Relaxed structures: P6/mmm ZrB2(10-11) on P6/mmm ScB2(10-11)

6 cells of ZrB2(10-11) on 6 of ScB2(10-11), with [11-2-3] along [1-210]; the film is strained by −0.4% and −0.8% in the plane and +0.2% along its normal. The learned potential PET-MAD placed the film on the substrate, for up to three pairs of terminations. DFT then relaxed up to 6 Å on each side of the interface, with the rest of the substrate held and the rest of the film rigid, and the same atoms of each slab alone.

The interface (144 B, 36 Sc and 36 Zr atoms), relaxed in r2SCAN+rVV10:
216
Lattice="-9.4299 0 0 -3.1433 -8.9147 0 0 0 38.4" pbc="T T F"
Sc -11.001 -8.286 7.15
Sc -7.858 -8.286 7.15
Sc -4.715 -8.286 7.15
B -9.427 -6.381 7.057
B -6.284 -6.381 7.057
B -3.14 -6.381 7.057
Sc -9.43 -3.828 7.15
Sc -6.286 -3.828 7.15
Sc -3.143 -3.828 7.15
B -7.855 -1.923 7.057
B -4.712 -1.923 7.057
B -1.569 -1.923 7.057
B -10.998 -5.813 7.515
B -7.855 -5.813 7.515
B -4.712 -5.813 7.515
B -9.427 -1.355 7.515
B -6.283 -1.355 7.515
B -3.14 -1.355 7.515
B -11 -4.643 8.986
B -7.857 -4.643 8.986
B -4.714 -4.643 8.986
B -9.429 -0.185 8.986
B -6.285 -0.185 8.986
B -3.142 -0.185 8.986
Sc -9.43 -6.617 9.407
Sc -6.287 -6.617 9.407
Sc -3.143 -6.617 9.407
Sc -7.858 -2.159 9.407
Sc -4.715 -2.159 9.407
Sc -1.572 -2.159 9.407
B -11.002 -8.574 9.693
B -7.859 -8.574 9.693
B -4.715 -8.574 9.693
B -9.43 -4.117 9.693
B -6.287 -4.117 9.693
B -3.144 -4.117 9.693
B -11 -7.487 11.152
B -7.857 -7.487 11.152
B -4.714 -7.487 11.152
B -9.429 -3.029 11.152
B -6.285 -3.029 11.152
B -3.142 -3.029 11.152
Sc -11.002 -4.974 11.503
Sc -7.859 -4.974 11.503
Sc -4.716 -4.974 11.503
Sc -9.431 -0.516 11.503
Sc -6.287 -0.516 11.503
Sc -3.144 -0.516 11.503
B -9.43 -6.939 11.86
B -6.287 -6.939 11.86
B -3.143 -6.939 11.86
B -7.858 -2.482 11.86
B -4.715 -2.482 11.86
B -1.572 -2.482 11.86
B -9.43 -5.831 13.297
B -6.287 -5.831 13.297
B -3.143 -5.831 13.297
B -7.858 -1.373 13.297
B -4.715 -1.373 13.297
B -1.572 -1.373 13.297
Sc -11.012 -7.781 13.665
Sc -7.851 -7.788 13.653
Sc -4.712 -7.788 13.673
Sc -9.438 -3.312 13.675
Sc -6.28 -3.312 13.673
Sc -3.147 -3.318 13.681
B -11.017 -5.265 14.009
B -7.848 -5.269 13.988
B -4.715 -5.278 14.007
B -9.444 -0.833 14.037
B -6.285 -0.839 14.009
B -3.133 -0.841 14.034
B -9.432 -8.648 15.408
B -7.854 -4.154 15.412
B -4.708 -4.172 15.442
B -6.272 -8.646 15.46
B -3.155 -8.637 15.479
B -1.585 -4.152 15.454
Sc -9.435 -6.117 15.689
Sc -6.27 -6.127 15.789
Sc -3.145 -6.119 15.834
Sc -7.852 -1.669 15.835
Sc -4.715 -1.685 15.876
Sc -1.583 -1.694 15.942
B -11.007 -8.082 16.136
B -7.854 -8.111 16.114
B -4.702 -8.07 16.212
B -9.437 -3.624 16.161
B -6.268 -3.64 16.163
B -3.161 -3.641 16.182
B -7.878 -6.935 17.443
B -10.964 -6.934 17.545
B -4.703 -6.904 17.664
B -9.394 -2.555 17.683
B -3.19 -2.618 17.71
B -6.306 -2.505 17.673
Sc -9.39 -8.857 17.846
Sc -7.856 -4.536 17.787
Sc -6.374 -8.82 17.938
B -9.409 -6.389 17.917
Sc -4.845 -4.479 17.939
Sc -10.896 -4.479 18.043
Sc -9.411 -0.005 18.071
B -6.338 -6.379 18.225
B -3.076 -6.303 18.29
B -7.859 -1.966 18.28
B -1.653 -2.092 18.436
B -4.721 -2.115 18.458
B -6.847 -5.749 19.844
B -5.843 -2.821 19.79
B -8.025 -8.745 20.031
B -2.348 -5.824 19.989
B -1.189 -2.752 20.043
Zr -9.339 -6.638 20.241
B -3.329 -8.766 20.332
Zr -4.627 -6.688 20.283
Zr -8.329 -3.567 20.372
Zr -3.52 -3.567 20.364
B -4.867 -1.486 20.539
Zr -7.303 -0.672 20.454
Zr -2.456 -0.7 20.491
B -6.95 -7.497 20.622
B -10.673 -4.49 20.616
B -5.846 -4.463 20.568
B -11.691 -7.485 20.732
B -9.587 -1.498 20.805
B -9.58 -4.873 22.103
B -4.839 -4.846 22.113
B -10.613 -7.822 22.178
B -5.906 -7.825 22.153
B -8.518 -1.899 22.195
B -3.815 -1.9 22.162
Zr -7.19 -5.687 22.421
Zr -8.259 -8.672 22.503
Zr -2.509 -5.694 22.505
Zr -6.152 -2.735 22.451
Zr -1.457 -2.738 22.534
Zr -3.551 -8.655 22.609
B -9.563 -6.529 22.844
B -4.854 -6.524 22.844
B -8.52 -3.573 22.86
B -3.805 -3.566 22.86
B -7.463 -0.59 22.908
B -2.763 -0.587 22.89
B -8.514 -6.895 24.316
B -3.81 -6.889 24.342
B -7.465 -3.945 24.313
B -2.759 -3.938 24.33
B -6.421 -0.965 24.337
B -1.72 -0.965 24.351
Zr -10.866 -7.736 24.698
Zr -6.167 -7.731 24.681
Zr -9.825 -4.773 24.676
Zr -5.12 -4.764 24.67
Zr -8.777 -1.81 24.706
Zr -4.071 -1.807 24.685
B -8.516 -8.578 25.049
B -3.801 -8.578 25.049
B -7.468 -5.607 25.049
B -2.753 -5.607 25.049
B -6.42 -2.635 25.049
B -1.705 -2.635 25.049
B -11.138 -5.977 26.499
B -6.423 -5.977 26.499
B -10.091 -3.005 26.499
B -5.376 -3.005 26.499
B -9.043 -0.034 26.499
B -4.328 -0.034 26.499
Zr -8.791 -6.808 26.854
Zr -4.076 -6.808 26.854
Zr -7.743 -3.837 26.854
Zr -3.029 -3.837 26.854
Zr -6.696 -0.865 26.854
Zr -1.981 -0.865 26.854
B -11.144 -7.646 27.21
B -6.429 -7.646 27.21
B -10.096 -4.675 27.21
B -5.381 -4.675 27.21
B -9.048 -1.703 27.21
B -4.333 -1.703 27.21
B -10.101 -8.016 28.681
B -5.386 -8.016 28.681
B -9.053 -5.045 28.681
B -4.338 -5.045 28.681
B -8.005 -2.073 28.681
B -3.291 -2.073 28.681
Zr -12.455 -8.854 28.993
Zr -7.74 -8.854 28.993
Zr -11.408 -5.882 28.993
Zr -6.692 -5.882 28.993
Zr -10.36 -2.911 28.993
Zr -5.645 -2.911 28.993
B -9.049 -6.718 29.384
B -4.334 -6.718 29.384
B -8.001 -3.746 29.384
B -3.286 -3.746 29.384
B -6.953 -0.774 29.384
B -2.238 -0.774 29.384
B -7.974 -7.098 30.936
B -3.259 -7.098 30.936
B -6.926 -4.127 30.936
B -2.211 -4.127 30.936
B -5.878 -1.155 30.936
B -1.163 -1.155 30.936
Zr -10.341 -7.93 31.17
Zr -5.625 -7.93 31.17
Zr -9.293 -4.958 31.17
Zr -4.578 -4.958 31.17
Zr -8.245 -1.987 31.17
Zr -3.53 -1.987 31.17
B -7.926 -8.787 31.418
B -3.212 -8.787 31.418
B -6.879 -5.816 31.418
B -2.164 -5.816 31.418
B -5.831 -2.844 31.418
B -1.116 -2.844 31.418

The strained slab of P6/mmm ZrB2(10-11) alone (72 B and 36 Zr atoms), relaxed in r2SCAN+rVV10:
108
Lattice="-9.4299 0 0 -3.1433 -8.9147 0 0 0 25.6" pbc="T T F"
B -8.054 -8.845 7.153
B -3.339 -8.846 7.152
B -7.006 -5.874 7.152
B -2.291 -5.874 7.153
B -5.958 -2.903 7.153
B -1.243 -2.902 7.153
Zr -9.277 -6.742 7.356
Zr -4.562 -6.742 7.356
Zr -8.229 -3.771 7.356
Zr -3.514 -3.771 7.356
Zr -7.181 -0.799 7.356
Zr -2.467 -0.799 7.356
B -11.663 -7.572 7.665
B -6.947 -7.571 7.665
B -10.615 -4.6 7.665
B -5.9 -4.6 7.665
B -9.567 -1.628 7.665
B -4.852 -1.628 7.665
B -10.564 -7.958 9.156
B -5.849 -7.958 9.156
B -9.517 -4.987 9.156
B -4.801 -4.986 9.156
B -8.469 -2.015 9.156
B -3.754 -2.015 9.156
Zr -8.205 -8.794 9.571
Zr -3.49 -8.794 9.571
Zr -7.157 -5.822 9.571
Zr -2.442 -5.822 9.571
Zr -6.11 -2.851 9.571
Zr -1.395 -2.851 9.571
B -9.508 -6.662 9.873
B -4.793 -6.662 9.873
B -8.46 -3.691 9.873
B -3.745 -3.69 9.873
B -7.413 -0.719 9.873
B -2.698 -0.719 9.873
B -8.463 -7.032 11.361
B -3.748 -7.031 11.361
B -7.415 -4.06 11.361
B -2.7 -4.06 11.361
B -6.367 -1.088 11.361
B -1.652 -1.088 11.361
Zr -10.81 -7.872 11.711
Zr -6.095 -7.872 11.711
Zr -9.762 -4.9 11.711
Zr -5.047 -4.9 11.711
Zr -8.714 -1.929 11.711
Zr -3.999 -1.929 11.711
B -8.457 -8.706 12.078
B -3.742 -8.706 12.078
B -7.409 -5.735 12.078
B -2.694 -5.735 12.078
B -6.361 -2.763 12.078
B -1.646 -2.763 12.078
B -11.079 -6.105 13.527
B -6.364 -6.105 13.527
B -10.032 -3.133 13.527
B -5.317 -3.133 13.527
B -8.984 -0.162 13.527
B -4.269 -0.162 13.527
Zr -8.732 -6.936 13.882
Zr -4.017 -6.936 13.882
Zr -7.684 -3.965 13.882
Zr -2.969 -3.965 13.882
Zr -6.637 -0.993 13.882
Zr -1.922 -0.993 13.882
B -11.085 -7.774 14.238
B -6.37 -7.774 14.238
B -10.037 -4.802 14.238
B -5.322 -4.802 14.238
B -8.989 -1.831 14.238
B -4.274 -1.831 14.238
B -10.042 -8.144 15.709
B -5.327 -8.144 15.709
B -8.994 -5.173 15.709
B -4.279 -5.173 15.709
B -7.946 -2.201 15.709
B -3.232 -2.201 15.709
Zr -11.349 -6.01 16.021
Zr -6.633 -6.01 16.021
Zr -10.301 -3.038 16.021
Zr -5.586 -3.038 16.021
Zr -9.253 -0.067 16.021
Zr -4.538 -0.067 16.021
B -8.99 -6.846 16.412
B -4.275 -6.846 16.412
B -7.942 -3.874 16.412
B -3.227 -3.874 16.412
B -6.894 -0.902 16.412
B -2.179 -0.902 16.412
B -7.915 -7.226 17.964
B -3.2 -7.226 17.964
B -6.867 -4.255 17.964
B -2.152 -4.255 17.964
B -5.819 -1.283 17.964
B -1.104 -1.283 17.964
Zr -10.281 -8.058 18.198
Zr -5.566 -8.058 18.198
Zr -9.234 -5.086 18.198
Zr -4.519 -5.086 18.198
Zr -8.186 -2.115 18.198
Zr -3.471 -2.115 18.198
B -6.82 -5.944 18.446
B -2.105 -5.944 18.446
B -5.772 -2.972 18.446
B -1.057 -2.972 18.446
B -4.724 0 18.446
B -0.009 0 18.446
